Relaxed structures from a DFT study of SiH3 adsorbed on Mo(111)

They can include metastable forms and reference structures, such as a clean host or a free molecule. Learned potentials proposed many of the starting structures, and made any amorphous part.

A slab (H3Mo84Si), relaxed in rev-vdW-DF2 with the first 42 atoms held:
88
Lattice="11.7814 0 0 -5.8907 10.203 0 0 0 25" pbc="T T F"
Mo 9.257 0.486 6
Mo 1.683 1.943 6
Mo 5.891 3.401 6
Mo -1.683 4.859 6
Mo 2.525 6.316 6
Mo 6.732 7.774 6
Mo -0.841 9.231 6
Mo 6.732 0.972 6.909
Mo -0.841 2.429 6.909
Mo 3.366 3.887 6.909
Mo 7.574 5.344 6.909
Mo 0 6.802 6.909
Mo 4.208 8.26 6.909
Mo -3.366 9.717 6.909
Mo 0 0 7.818
Mo 4.208 1.458 7.818
Mo 8.415 2.915 7.818
Mo 0.842 4.373 7.818
Mo 5.049 5.83 7.818
Mo -2.525 7.288 7.818
Mo 1.683 8.745 7.818
Mo 9.257 0.486 8.727
Mo 1.683 1.943 8.727
Mo 5.891 3.401 8.727
Mo -1.683 4.859 8.727
Mo 2.525 6.316 8.727
Mo 6.732 7.774 8.727
Mo -0.841 9.231 8.727
Mo 6.732 0.972 9.636
Mo -0.841 2.429 9.636
Mo 3.366 3.887 9.636
Mo 7.574 5.344 9.636
Mo 0 6.802 9.636
Mo 4.208 8.26 9.636
Mo -3.366 9.717 9.636
Mo 0 0 10.545
Mo 4.208 1.458 10.545
Mo 8.415 2.915 10.545
Mo 0.842 4.373 10.545
Mo 5.049 5.83 10.545
Mo -2.525 7.288 10.545
Mo 1.683 8.745 10.545
Mo 2.524 6.317 11.442
Mo 9.26 0.489 11.468
Mo 1.684 1.942 11.467
Mo 5.893 3.396 11.47
Mo -1.69 4.86 11.468
Mo 6.735 7.775 11.467
Mo -0.842 9.233 11.469
Mo 6.727 0.97 12.403
Mo -0.844 2.421 12.402
Mo 3.366 3.88 12.398
Mo 7.576 5.343 12.402
Mo -0.006 6.798 12.397
Mo 4.21 8.258 12.397
Mo -3.368 9.714 12.404
Mo 4.203 1.465 13.299
Mo 8.411 2.913 13.3
Mo 0.836 4.372 13.269
Mo 5.046 5.828 13.272
Mo -2.523 7.285 13.301
Mo 1.679 8.745 13.273
Mo 5.879 10.199 13.297
Mo 2.522 6.313 14.134
Mo 9.228 0.475 14.285
Mo 1.659 1.945 14.283
Mo 5.891 3.423 14.289
Mo -1.671 4.839 14.286
Mo 6.734 7.755 14.283
Mo -0.835 9.244 14.286
Mo 6.722 0.972 15.032
Mo -0.848 2.424 15.032
Mo 3.365 3.861 15.039
Mo 7.57 5.342 15.033
Mo -0.03 6.804 15.039
Mo 4.221 8.273 15.036
Mo -3.373 9.716 15.022
Mo 4.192 1.461 15.756
Mo 8.409 2.911 15.75
Mo 0.848 4.389 15.82
Mo 5.018 5.841 15.819
Mo -2.533 7.285 15.756
Mo 1.677 8.715 15.815
Mo 5.879 10.199 15.755
Si 2.512 6.309 16.59
H 1.595 5.243 17.422
H 3.899 6.049 17.416
H 2.05 7.64 17.416

A slab (H3Mo84Si), relaxed in rev-vdW-DF2 with the first 42 atoms held:
88
Lattice="11.7814 0 0 -5.8907 10.203 0 0 0 25" pbc="T T F"
Mo 9.257 0.486 6
Mo 1.683 1.943 6
Mo 5.891 3.401 6
Mo -1.683 4.859 6
Mo 2.525 6.316 6
Mo 6.732 7.774 6
Mo -0.841 9.231 6
Mo 6.732 0.972 6.909
Mo -0.841 2.429 6.909
Mo 3.366 3.887 6.909
Mo 7.574 5.344 6.909
Mo 0 6.802 6.909
Mo 4.208 8.26 6.909
Mo -3.366 9.717 6.909
Mo 0 0 7.818
Mo 4.208 1.458 7.818
Mo 8.415 2.915 7.818
Mo 0.842 4.373 7.818
Mo 5.049 5.83 7.818
Mo -2.525 7.288 7.818
Mo 1.683 8.745 7.818
Mo 9.257 0.486 8.727
Mo 1.683 1.943 8.727
Mo 5.891 3.401 8.727
Mo -1.683 4.859 8.727
Mo 2.525 6.316 8.727
Mo 6.732 7.774 8.727
Mo -0.841 9.231 8.727
Mo 6.732 0.972 9.636
Mo -0.841 2.429 9.636
Mo 3.366 3.887 9.636
Mo 7.574 5.344 9.636
Mo 0 6.802 9.636
Mo 4.208 8.26 9.636
Mo -3.366 9.717 9.636
Mo 0 0 10.545
Mo 4.208 1.458 10.545
Mo 8.415 2.915 10.545
Mo 0.842 4.373 10.545
Mo 5.049 5.83 10.545
Mo -2.525 7.288 10.545
Mo 1.683 8.745 10.545
Mo 9.255 0.488 11.466
Mo 1.681 1.945 11.466
Mo 5.892 3.401 11.467
Mo -1.684 4.86 11.467
Mo 2.523 6.314 11.469
Mo 6.728 7.773 11.465
Mo -0.841 9.232 11.466
Mo -3.372 9.713 12.329
Mo 6.726 0.972 12.395
Mo -0.843 2.423 12.399
Mo 3.37 3.878 12.403
Mo 7.581 5.342 12.403
Mo -0.007 6.796 12.394
Mo 4.206 8.256 12.4
Mo 4.191 1.441 13.295
Mo 8.41 2.914 13.296
Mo 0.839 4.377 13.297
Mo 5.045 5.822 13.297
Mo -2.538 7.306 13.292
Mo 1.68 8.744 13.292
Mo 5.891 10.199 13.296
Mo -0.849 9.228 14.215
Mo 9.258 0.487 14.287
Mo 1.69 1.954 14.258
Mo 5.869 3.391 14.282
Mo -1.699 4.866 14.285
Mo 2.517 6.316 14.286
Mo 6.73 7.752 14.259
Mo 6.714 0.964 15.026
Mo -0.834 2.425 15.022
Mo 3.367 3.869 15.038
Mo 7.581 5.348 15.034
Mo -0.021 6.809 15.03
Mo 4.212 8.256 15.025
Mo -3.406 9.718 15.014
Mo 8.406 2.918 15.744
Mo 0.827 4.369 15.745
Mo 5.039 5.818 15.747
Mo 1.691 8.745 15.74
Mo 4.257 1.447 15.833
Mo -2.47 7.269 15.836
Mo 5.873 10.201 15.763
Si -2.599 9.564 17.337
H 4.537 0.368 17.496
H -1.815 8.166 17.499
H -3.208 9.681 18.704
